Relaxed structures from a DFT study of the asymmetric 44.4° grain boundary (1 -11 5)/(-1 -1 1) (Σ21) in L12 Al3Sc

They can include metastable forms and reference structures, such as a clean host or a free molecule. Learned potentials proposed many of the starting structures, and made any amorphous part.

A form of the boundary (288 Al and 96 Sc atoms), relaxed in r2SCAN:
384
Lattice="10.0101 0 -0.0067 5.0051 20.2277 0.0055 -4.9635 -1.9713 33.1454" pbc="T T T"
Al 4.168 1.862 0.147
Sc 9.174 1.857 0.15
Al 6.676 11.974 0.193
Al 11.684 11.969 0.194
Al 2.493 5.571 0.472
Sc 7.506 5.574 0.46
Al 5.015 15.69 0.548
Al 10.015 15.687 0.552
Sc 5.843 9.288 0.817
Al 10.844 9.291 0.835
Al 13.352 19.4 0.839
Al 8.343 19.398 0.862
Al 6.676 2.892 1.146
Al 1.66 2.887 1.158
Sc 4.178 13.009 1.211
Al 9.175 13.005 1.222
Al 5.003 6.606 1.47
Al 10.001 6.601 1.489
Al 7.511 16.719 1.563
Sc 12.527 16.714 1.555
Sc 5.851 0.204 1.845
Al 0.832 0.197 1.874
Al 3.342 10.323 1.861
Al 8.335 10.329 1.872
Sc 4.169 3.924 2.148
Al 9.171 3.918 2.167
Al 11.688 14.036 2.235
Al 6.681 14.033 2.251
Sc 2.497 7.64 2.498
Al 7.495 7.638 2.509
Al 10.022 17.745 2.568
Al 5.023 17.751 2.583
Al 3.335 1.237 2.857
Al 8.357 1.234 2.867
Al 5.841 11.354 2.891
Sc 10.85 11.355 2.893
Al 1.652 4.95 3.16
Al 6.674 4.964 3.154
Al 4.192 15.063 3.256
Sc 9.18 15.067 3.26
Al 5.01 8.669 3.506
Al 9.998 8.672 3.523
Al 12.556 18.786 3.549
Sc 7.514 18.79 3.578
Al 5.851 2.282 3.825
Sc 0.824 2.242 3.882
Al 3.354 12.381 3.919
Al 8.339 12.381 3.932
Al 4.155 5.983 4.154
Sc 9.157 5.986 4.187
Al 6.683 16.108 4.309
Al 11.694 16.082 4.277
Al 2.481 9.692 4.548
Al 10.029 19.802 4.542
Sc 7.492 9.692 4.575
Al 5.023 19.784 4.725
Al 3.31 3.31 4.825
Al 8.337 3.306 4.883
Sc 5.844 13.414 4.999
Al 10.85 13.416 4.955
Al 1.632 7.031 5.189
Al 6.674 7.027 5.25
Sc 4.193 17.095 5.279
Al 9.153 17.114 5.281
Sc 7.507 0.646 5.542
Al 2.513 0.613 5.585
Al 4.983 10.712 5.573
Al 10.007 10.724 5.613
Al 0.798 4.328 5.844
Sc 5.808 4.362 5.807
Al 3.349 14.432 5.972
Al 8.364 14.439 5.977
Sc 4.143 8.02 6.126
Al 11.737 18.188 6.134
Al 9.181 8.068 6.212
Al 5 1.695 6.44
Al 6.644 18.183 6.415
Sc 2.501 11.702 6.59
Al 7.484 11.707 6.601
Al -0.03 1.547 6.731
Al 3.3 5.37 6.815
Al 8.269 5.336 6.921
Sc 10.818 15.48 7.019
Al 5.851 15.544 7.112
Sc 9.254 19.148 7.242
Al 1.617 9.075 7.414
Al 6.538 9.128 7.408
Sc 2.459 2.781 7.513
Al 10.023 12.777 7.62
Al 7.462 2.785 7.653
Sc 0.777 6.327 7.852
Al 5.003 12.589 7.864
Al 5.774 6.387 8.003
Al 3.473 16.281 8.14
Al 8.201 16.505 8.097
Sc 4.157 19.086 8.054
Al 6.674 0.24 8.247
Al 1.752 0.04 8.282
Al 4.143 9.992 8.26
Sc 9.136 10.162 8.293
Al -0.153 3.66 8.403
Al 4.951 3.768 8.446
Al 2.584 13.764 8.472
Sc 7.547 13.675 8.564
Al 11.29 17.761 8.64
Al 3.258 7.452 8.665
Al 8.221 7.461 8.669
Al 4.247 1.15 8.885
Al 3.312 11.99 10.42
Sc 5.828 16.318 10.363
Al 8.345 17.928 10.448
Al 0.974 4.796 10.543
Sc 5.94 10.636 10.471
Al 10.928 10.557 10.54
Al 5.615 13.471 10.547
Al 8.353 0.468 10.568
Sc 0.862 1.878 10.588
Al 5.992 2.059 10.618
Al 3.413 3.332 10.586
Al 8.398 3.352 10.631
Sc 0.911 7.718 10.629
Al 5.896 7.713 10.584
Al 8.459 11.883 10.588
Sc 10.754 13.458 10.564
Al 3.287 17.809 10.592
Al 5.767 19.206 10.593
Al 3.446 9.14 10.732
Al 3.269 14.948 10.691
Al 8.456 15.17 10.653
Sc 5.953 4.885 10.809
Al 8.543 6.057 10.81
Al 3.414 6.176 10.828
Al 8.394 9.136 10.797
Al 10.791 16.411 10.755
Sc 10.789 19.421 10.758
Al 3.217 0.414 10.963
Al 4.993 12.042 12.902
Al 10.005 12.001 12.945
Sc 7.503 13.473 12.875
Al 5.002 14.924 12.924
Al 7.479 16.37 12.92
Al -0.003 0.459 12.993
Sc 7.526 1.906 13.027
Al 0.024 3.357 12.989
Al 10.051 9.128 13.024
Al 5.045 9.157 12.984
Sc 2.509 10.595 12.995
Al 7.505 10.583 12.991
Al 2.476 13.471 12.96
Al 10.007 14.917 13.006
Sc 2.497 16.38 13.043
Al 5.003 17.769 12.955
Al 9.996 17.828 13.03
Al 12.529 19.265 13.012
Al 5.003 0.478 13.129
Al 2.48 1.914 13.087
Al 5.031 3.346 13.054
Sc 2.546 4.773 13.065
Al 7.545 4.785 13.126
Al 0.065 6.238 13.061
Al 5.044 6.272 13.088
Al 2.529 7.682 13.053
Sc 7.543 7.663 13.076
Sc 7.475 19.226 13.084
Al 4.185 10.586 15.344
Al 1.663 12.032 15.344
Al 6.674 12.034 15.32
Sc 4.166 13.469 15.313
Al 9.16 13.468 15.32
Al 6.669 14.907 15.304
Al 1.668 0.477 15.407
Al 6.689 0.474 15.419
Al -0.808 1.911 15.403
Sc 4.182 1.93 15.437
Al 1.691 3.361 15.443
Al 6.701 3.359 15.436
Sc -0.789 4.798 15.428
Al 1.704 6.245 15.435
Al 6.704 6.246 15.446
Sc 4.195 7.701 15.409
Al 9.213 7.689 15.405
Al 1.684 9.142 15.393
Al 6.697 9.135 15.395
Sc 9.183 10.579 15.366
Al 1.659 14.912 15.363
Al 4.178 16.353 15.353
Sc 9.166 16.362 15.354
Al 6.667 17.789 15.376
Al 11.671 17.818 15.388
Sc 4.179 19.241 15.362
Al 9.185 19.256 15.412
Al 4.206 4.809 15.45
Al 0.844 -0.985 17.731
Al 3.333 9.136 17.748
Al 8.345 9.129 17.75
Al 0.816 10.582 17.738
Sc 5.834 10.569 17.734
Al 3.326 12.025 17.697
Al 8.325 12.025 17.708
Al 5.824 13.462 17.693
Sc 10.818 13.473 17.715
Al 3.328 14.912 17.706
Al 8.338 14.91 17.7
Sc 5.848 16.341 17.706
Al 10.838 16.36 17.74
Al 3.34 17.797 17.723
Al 8.361 17.794 17.736
Sc 5.851 -0.97 17.781
Al -1.642 0.453 17.755
Al 3.363 0.482 17.767
Sc 0.864 1.909 17.788
Al 5.852 1.918 17.79
Al 3.361 3.364 17.838
Al 8.371 3.359 17.78
Al 0.869 4.803 17.823
Sc 5.864 4.801 17.83
Al 3.356 6.237 17.823
Al 8.367 6.239 17.799
Sc 0.846 7.692 17.777
Al 5.845 7.685 17.799
Al 2.484 13.486 20.017
Al 5.027 17.793 20.014
Al -2.5 -0.994 20.131
Sc 2.555 -0.955 20.059
Al 0.034 0.443 20.113
Sc 7.533 1.891 20.099
Al 0.022 3.354 20.137
Sc 7.521 7.676 20.148
Al -0.022 9.143 20.118
Sc 2.486 10.608 20.067
Al 7.501 10.589 20.09
Al 4.986 11.999 20.055
Al 9.964 12.033 20.082
Sc 7.483 13.498 20.078
Al 4.998 14.925 20.089
Sc 2.503 16.365 20.116
Al 7.549 16.356 20.056
Al 10.032 17.812 20.149
Al 5.027 0.502 20.188
Al 2.551 1.901 20.223
Al 5.028 3.347 20.219
Al 7.553 4.8 20.182
Al 5.036 6.229 20.241
Al 0.025 6.27 20.198
Al 2.525 7.688 20.152
Al 4.984 9.113 20.159
Al 10.006 14.914 20.154
Sc 2.526 4.798 20.268
Al 6.812 17.857 22.18
Al 1.635 9.135 22.346
Al 6.615 12.095 22.315
Al 1.487 12.214 22.333
Sc 4.077 13.386 22.334
Sc -0.76 -1.15 22.385
Al -0.762 1.86 22.388
Al 6.583 9.131 22.411
Al 4.262 -0.936 22.55
Al 1.573 3.101 22.49
Al 6.76 3.323 22.452
Sc 9.118 10.553 22.514
Al 1.632 14.919 22.512
Al 4.038 16.212 22.525
Al 6.742 0.462 22.55
Sc -0.725 4.813 22.579
Al 4.414 4.8 22.596
Al 1.571 6.388 22.555
Al -0.899 7.714 22.603
Al 4.133 10.558 22.559
Al 9.055 13.475 22.599
Al 6.617 14.939 22.557
Sc 9.168 16.392 22.555
Al 1.677 17.803 22.575
Al 1.684 0.343 22.695
Al 6.717 6.281 22.723
Sc 4.089 7.635 22.672
Sc 4.202 1.953 22.78
Al 5.782 17.121 24.258
Al -1.261 0.51 24.503
Al 1.809 10.81 24.474
Al 6.771 10.819 24.478
Sc 2.483 4.596 24.579
Al 7.446 4.507 24.671
Al 5.078 14.503 24.697
Al 10.182 14.611 24.74
Sc 0.894 8.109 24.849
Al 5.886 8.279 24.882
Al 3.356 18.031 24.896
Al 8.277 18.231 24.861
Al 1.828 1.766 25.046
Al 6.557 1.99 25.003
Sc 5.872 -0.815 25.089
Al 4.255 11.884 25.14
Al 5.027 5.682 25.279
Sc 9.252 11.944 25.291
Al 0.006 5.494 25.523
Al 2.567 15.485 25.49
Sc 7.571 15.49 25.63
Al 3.491 9.143 25.735
Al 8.413 9.196 25.729
Sc 0.775 -0.877 25.9
Al 4.178 2.726 26.03
Sc -0.789 2.791 26.124
Al 1.76 12.935 26.222
Al 6.729 12.901 26.328
Al 10.06 16.724 26.411
Al 2.546 6.564 26.542
Sc 7.528 6.569 26.553
Al 3.385 0.087 26.728
Al 5.03 16.576 26.703
Al 0.848 10.203 26.931
Al -1.707 0.083 27.009
Sc 5.886 10.251 27.016
Al 1.665 3.832 27.166
Al 6.681 3.839 27.17
Sc 4.222 13.909 27.335
Al 9.231 13.943 27.299
Al 0.022 7.547 27.53
Al 5.047 7.559 27.57
Sc 2.523 17.625 27.6
Al 7.516 17.658 27.558
Al 0.877 1.157 27.862
Sc 5.837 1.176 27.864
Al 3.355 11.244 27.893
Al 8.397 11.24 27.953
Sc 4.185 4.857 28.144
Al -0.82 4.855 28.187
Al 1.693 14.965 28.26
Al 6.719 14.961 28.318
Al 5.007 -1.513 28.418
Al 0.001 -1.531 28.601
Sc 2.538 8.578 28.568
Al 7.548 8.579 28.595
Al 3.346 2.163 28.834
Al -1.665 2.188 28.866
Sc 0.873 12.285 28.956
Al 5.875 12.288 28.989
Al 1.69 5.89 29.21
Al 6.675 5.89 29.224
Al 4.178 15.988 29.318
Sc 9.205 16.029 29.261
Al -2.526 -0.516 29.594
Sc 2.516 -0.519 29.565
Al 0.031 9.599 29.62
Al 5.02 9.602 29.637
Sc 0.849 3.204 29.883
Al 5.838 3.208 29.887
Al 3.355 13.307 29.989
Al 8.377 13.321 29.983
Sc -0.82 6.916 30.25
Al 4.188 6.917 30.252
Al 1.672 17.037 30.276
Al 6.694 17.034 30.286
Al 0.008 0.526 30.575
Al 5.007 0.52 30.56
Al 2.534 10.633 30.634
Sc 7.533 10.631 30.645
Al -1.658 4.235 30.908
Al 3.348 4.238 30.892
Sc 5.861 14.346 30.995
Al 0.858 14.353 30.976
Al 1.694 7.942 31.271
Al 6.687 7.948 31.282
Sc 4.178 18.067 31.298
Al 9.197 18.073 31.269
Sc -2.498 1.557 31.588
Al 2.519 1.552 31.579
Al 0.029 11.67 31.654
Al 5.026 11.665 31.672
Al 0.854 5.266 31.92
Sc 5.852 5.262 31.932
Al 3.353 15.379 31.997
Al 8.369 15.384 31.985
Al -3.322 -1.13 32.304
Al 1.686 -1.127 32.281
Al -0.814 8.98 32.308
Sc 4.186 8.983 32.325
Al 0.015 2.584 32.591
Al 5.014 2.581 32.595
Sc 2.524 12.697 32.683
Al 7.537 12.7 32.671
Al -1.654 6.302 32.949
Al 3.354 6.297 32.95
Sc 0.856 16.414 32.993
Al 5.861 16.409 32.996

A form of the boundary (285 Al and 95 Sc atoms), relaxed in r2SCAN:
380
Lattice="10.0101 0 -0.0055 5.0051 20.2277 0.0156 -3.4639 0.2376 32.8265" pbc="T T T"
Al 0 0 0
Al 5.005 0 0
Al 5.845 13.827 0.3
Sc 10.85 13.83 0.292
Al 3.334 3.718 0.376
Al 8.335 3.715 0.38
Sc 9.184 17.545 0.635
Al 14.187 17.55 0.647
Al 6.669 7.428 0.714
Al 11.673 7.431 0.698
Sc 2.504 1.035 1.023
Al 7.508 1.033 1.034
Al 5.004 11.141 1.004
Al 10.013 11.145 0.988
Al 8.35 14.863 1.301
Al 13.351 14.859 1.308
Sc 10.84 4.746 1.39
Al 5.83 4.75 1.401
Al 4.161 8.457 1.724
Sc 9.175 8.463 1.707
Al 6.684 18.579 1.671
Al 11.683 18.58 1.676
Sc 7.515 12.171 1.992
Al 12.517 12.171 1.999
Al 5.003 2.073 2.063
Al 10.01 2.065 2.053
Sc 5.843 15.898 2.317
Al 10.841 15.892 2.325
Al 3.335 5.784 2.428
Al 8.334 5.781 2.423
Al 6.664 9.491 2.71
Al 11.683 9.487 2.724
Al 9.181 19.609 2.696
Sc 14.194 19.609 2.71
Al 5.01 13.2 2.997
Al 10.021 13.207 2.982
Al 2.506 3.1 3.078
Sc 7.496 3.104 3.089
Al 8.353 16.929 3.328
Al 13.354 16.929 3.331
Sc 5.823 6.824 3.429
Al 10.864 6.821 3.395
Al 1.686 0.411 3.719
Al 6.68 0.415 3.728
Sc 4.164 10.502 3.722
Al 9.166 10.517 3.704
Al 7.519 14.246 3.975
Sc 12.521 14.235 3.994
Al 4.994 4.15 4.14
Al 9.999 4.119 4.111
Al 8.321 7.832 4.427
Al 5.846 17.947 4.371
Sc 10.85 17.95 4.37
Al 3.33 7.822 4.57
Al 6.654 11.548 4.698
Al 11.685 11.552 4.716
Sc 4.18 1.46 4.769
Al 9.183 1.454 4.78
Al 5.015 15.28 4.999
Al 10.031 15.262 5.027
Sc 2.484 5.135 5.119
Al 7.446 5.166 5.155
Sc 10.814 8.892 5.407
Al 8.35 18.987 5.383
Al 13.362 19 5.437
Al 5.848 8.882 5.458
Sc 9.167 12.598 5.636
Al 4.167 12.573 5.68
Al 1.668 2.47 5.786
Al 6.692 2.473 5.798
Al 9.987 6.22 5.954
Sc 7.523 16.286 5.997
Al 12.559 16.332 6.002
Al 4.928 6.203 6.264
Al 8.294 9.929 6.391
Sc 5.872 19.967 6.388
Al 10.834 19.981 6.396
Al 3.3 9.851 6.541
Al 6.672 13.617 6.627
Al 11.655 13.599 6.708
Sc 9.142 3.522 6.858
Al 4.169 3.563 6.911
Al 9.989 17.303 7.058
Sc 7.514 7.229 7.227
Al 4.991 17.361 7.198
Al 8.382 0.819 7.445
Al 3.301 0.798 7.529
Sc 5.835 10.966 7.464
Al 10.892 10.997 7.455
Sc 4.182 14.638 7.626
Al 9.192 14.494 7.813
Al 6.501 4.524 7.925
Sc 2.34 7.187 7.872
Al 1.806 4.303 7.985
Al 4.94 8.277 8.038
Al 7.521 18.378 8.133
Sc 12.475 18.435 8.138
Al 9.817 8.618 8.195
Al 3.224 11.982 8.232
Al 0.886 1.764 8.333
Al 8.416 11.886 8.289
Sc 5.872 1.712 8.384
Al 9.644 5.836 8.469
Al 11.689 15.708 8.473
Al 6.665 15.786 8.569
Al 9.833 19.313 8.995
Al 6.038 13.302 9.304
Sc 9.225 16.552 9.828
Al 6.69 8.718 10.027
Sc 4.125 4.367 10.188
Al 6.654 6.01 10.201
Al 1.576 0.152 10.428
Al 3.946 1.424 10.418
Sc 9.021 1.564 10.43
Al 1.616 5.868 10.416
Al 4.04 7.296 10.376
Al 1.629 8.787 10.398
Sc 4.139 10.222 10.406
Al 9.209 10.236 10.397
Al 11.539 11.69 10.388
Al 1.579 3.004 10.525
Al 6.729 3.227 10.504
Sc 4.17 15.993 10.492
Al 4.152 18.886 10.452
Al 11.705 20.243 10.533
Al 9.09 4.456 10.563
Sc 9.152 7.391 10.636
Al 6.793 11.291 10.588
Al 3.778 13.162 10.56
Al 6.618 17.67 10.579
Sc 8.998 13.208 10.662
Al 11.513 14.519 10.721
Al 11.703 17.504 10.699
Al 6.971 15.099 10.996
Al 3.246 0.099 12.734
Al 5.746 4.476 12.749
Sc 5.789 13.141 12.747
Al 8.25 0.113 12.824
Sc 5.772 1.581 12.788
Al 3.282 2.989 12.768
Al 3.302 5.872 12.766
Al 8.267 5.908 12.845
Sc 5.785 7.367 12.752
Al 3.286 8.781 12.784
Sc 10.793 10.227 12.844
Al 3.256 11.668 12.84
Al 8.234 17.441 12.76
Al 10.672 18.904 12.8
Al 0.733 1.573 12.851
Al 8.284 3.011 12.857
Sc 0.781 4.471 12.855
Al 0.815 7.356 12.853
Al 8.27 8.824 12.866
Al 5.732 10.223 12.879
Al 8.293 11.665 12.927
Al 10.763 13.118 12.944
Al 3.25 14.592 12.913
Al 3.266 17.468 12.911
Sc 5.712 18.956 12.925
Sc 10.764 16.027 12.986
Al 5.661 16.076 13.021
Al 8.342 14.535 13.084
Al 4.931 0.147 15.198
Al -0.078 0.152 15.241
Sc 2.431 1.576 15.22
Al 7.432 1.57 15.184
Al -0.067 3.022 15.208
Al 4.927 3.018 15.152
Al 2.455 4.458 15.169
Sc 7.427 4.466 15.178
Al -0.075 5.917 15.194
Al 4.94 5.912 15.16
Sc 2.45 7.354 15.173
Al 7.431 7.354 15.192
Al 4.935 8.794 15.196
Al 9.942 8.801 15.216
Al 2.442 10.243 15.217
Sc 7.43 10.234 15.241
Al 4.943 11.701 15.21
Al 7.437 18.926 15.228
Sc 12.434 18.917 15.245
Al 9.938 11.686 15.267
Sc 2.434 13.129 15.252
Al 7.412 13.132 15.278
Al 4.94 14.565 15.272
Al 9.949 14.592 15.325
Al 2.441 16.028 15.283
Sc 7.431 16.046 15.299
Al 4.932 17.499 15.31
Al 9.926 17.487 15.258
Al 6.601 2.996 17.514
Sc 4.102 4.449 17.526
Al 9.092 4.467 17.542
Al 1.584 5.903 17.5
Al 4.121 7.363 17.546
Sc -0.901 1.578 17.58
Al 4.096 1.569 17.597
Al 1.607 3.008 17.566
Al 6.593 5.93 17.553
Sc 9.1 7.366 17.572
Al 1.595 8.81 17.558
Al 6.59 8.794 17.614
Sc 4.103 10.261 17.583
Al 9.091 10.252 17.607
Al 1.591 11.694 17.609
Al 6.598 11.701 17.629
Al 4.102 13.141 17.632
Al 11.608 14.578 17.631
Sc 4.107 16.029 17.646
Al 11.6 17.473 17.616
Al 4.102 18.925 17.641
Sc 9.102 18.919 17.604
Al 6.602 20.348 17.626
Al 11.611 20.343 17.583
Sc 9.083 13.142 17.652
Al 6.594 14.583 17.665
Al 9.078 16.037 17.655
Al 6.606 17.477 17.672
Al 3.192 5.96 19.74
Al 5.872 4.419 19.803
Sc 0.77 4.469 19.839
Sc 5.821 1.539 19.899
Al 8.268 3.027 19.914
Al 8.283 5.903 19.911
Al 0.77 7.378 19.881
Al 3.24 8.831 19.898
Al 5.801 10.273 19.946
Al -1.722 0.154 19.984
Al 0.861 1.591 20.024
Al 8.277 8.827 19.985
Sc 0.74 10.268 19.981
Al 3.264 11.672 19.958
Al 8.247 11.714 20.041
Al 10.719 13.139 19.971
Al 3.266 14.587 19.979
Sc 10.752 16.024 19.97
Al 3.249 17.484 19.967
Sc 5.762 18.914 20.036
Al 10.8 18.922 19.974
Al 3.282 0.169 20.075
Al 3.299 3.054 20.065
Sc 5.745 7.355 20.077
Sc 5.748 13.128 20.073
Al 8.231 14.623 20.058
Al 5.787 16.019 20.076
Al 8.251 17.506 20.056
Al 4.562 5.396 21.828
Al -0.17 2.991 22.126
Al 0.021 5.976 22.104
Al 4.915 2.825 22.245
Sc 2.535 7.288 22.162
Al 4.74 9.204 22.236
Sc 2.381 13.105 22.189
Al -0.172 0.252 22.292
Sc 7.363 4.502 22.332
Al 7.755 7.333 22.265
Al 2.444 16.039 22.262
Al 4.804 17.268 22.321
Al 9.954 17.491 22.3
Al 7.381 1.609 22.372
Al -0.006 8.805 22.437
Al 2.324 10.259 22.428
Sc 7.394 10.273 22.418
Al 9.904 11.708 22.427
Al 7.493 13.2 22.448
Al 9.918 14.627 22.409
Sc 2.512 18.931 22.394
Al 7.588 19.071 22.407
Al 9.957 20.343 22.397
Al 4.879 14.486 22.624
Sc 7.408 16.128 22.636
Al 4.844 11.777 22.797
Sc 2.309 3.943 22.996
Al 5.496 7.193 23.52
Al 1.7 1.182 23.83
Al 4.868 4.709 24.256
Al -0.155 4.787 24.351
Al 1.89 14.66 24.356
Sc 5.661 18.783 24.441
Al 3.117 8.609 24.535
Al 10.647 18.731 24.491
Al 8.31 8.514 24.593
Al 1.716 11.877 24.629
Sc -0.942 2.06 24.687
Al 4.012 2.117 24.691
Al 6.594 12.218 24.786
Al 9.727 16.192 24.84
Al 5.032 15.971 24.899
Al 2.341 6.001 25.012
Sc 9.194 13.308 24.952
Sc 7.351 5.857 25.199
Al 8.232 19.697 25.296
Al 0.641 9.498 25.37
Sc 5.699 9.529 25.36
Al 3.151 19.676 25.379
Al 6.543 3.134 25.627
Sc 4.019 13.266 25.597
Al 1.544 3.192 25.767
Al 7.364 16.933 25.913
Sc 2.391 16.973 25.966
Al -0.122 6.896 26.116
Al 4.861 6.878 26.198
Al 8.234 10.644 26.283
Al 0.699 0.514 26.428
Sc 5.662 0.528 26.436
Al 3.239 10.566 26.433
Al 6.605 14.292 26.561
Al -1.025 4.163 26.823
Sc 4.01 4.209 26.827
Al 1.546 14.276 26.87
Al 4.841 18.022 27.026
Al 9.865 18.025 27.038
Al 7.367 7.922 27.144
Sc 2.366 7.898 27.188
Al -1.829 1.495 27.387
Al 3.183 1.508 27.441
Sc 0.72 11.603 27.418
Al 5.685 11.613 27.366
Al 4.088 15.329 27.67
Sc 9.05 15.36 27.705
Al 1.502 5.233 27.797
Al 6.518 5.215 27.826
Al 2.35 19.041 28.044
Al -0.151 8.943 28.108
Al 4.88 8.948 28.126
Sc 7.354 19.035 28.055
Al 8.203 12.673 28.254
Al 3.212 12.664 28.397
Sc 0.683 2.545 28.455
Al 5.687 2.548 28.454
Al 6.539 16.345 28.684
Al 1.535 16.376 28.714
Al 4.014 6.249 28.849
Sc -0.988 6.26 28.831
Al 2.367 9.978 29.121
Sc 7.369 9.993 29.103
Al 4.853 20.08 29.096
Al 9.847 20.084 29.106
Al 0.67 13.675 29.429
Sc 5.71 13.671 29.395
Al -1.821 3.566 29.494
Al 3.181 3.567 29.496
Sc 4.038 17.391 29.736
Al 9.028 17.395 29.747
Al 1.512 7.288 29.842
Al 6.524 7.295 29.827
Sc -2.66 0.886 30.115
Al 2.352 0.886 30.129
Al -0.15 11.008 30.101
Al 4.87 11.004 30.115
Al 3.199 14.714 30.401
Al 8.198 14.711 30.397
Al 0.692 4.603 30.499
Sc 5.69 4.597 30.508
Al -0.984 8.324 30.825
Sc 4.018 8.324 30.832
Al 1.523 18.43 30.772
Al 6.53 18.423 30.762
Al -0.15 1.915 31.148
Sc 2.358 12.033 31.117
Al 7.372 12.038 31.1
Al 4.849 1.916 31.153
Sc 0.693 15.749 31.434
Al 5.703 15.745 31.424
Al -1.817 5.636 31.516
Al 3.184 5.633 31.523
Al 1.52 9.351 31.837
Al 6.529 9.354 31.821
Al 4.025 19.463 31.79
Sc 9.029 19.46 31.802
Al -0.14 13.064 32.127
Al 4.864 13.068 32.11
Al -2.654 2.945 32.177
Sc 2.349 2.95 32.19
Al 3.199 16.78 32.445
Al 8.2 16.778 32.448
Sc 0.683 6.666 32.533
Al 5.689 6.668 32.525
Sc -0.961 10.351 32.827
Al 4.044 10.351 32.827
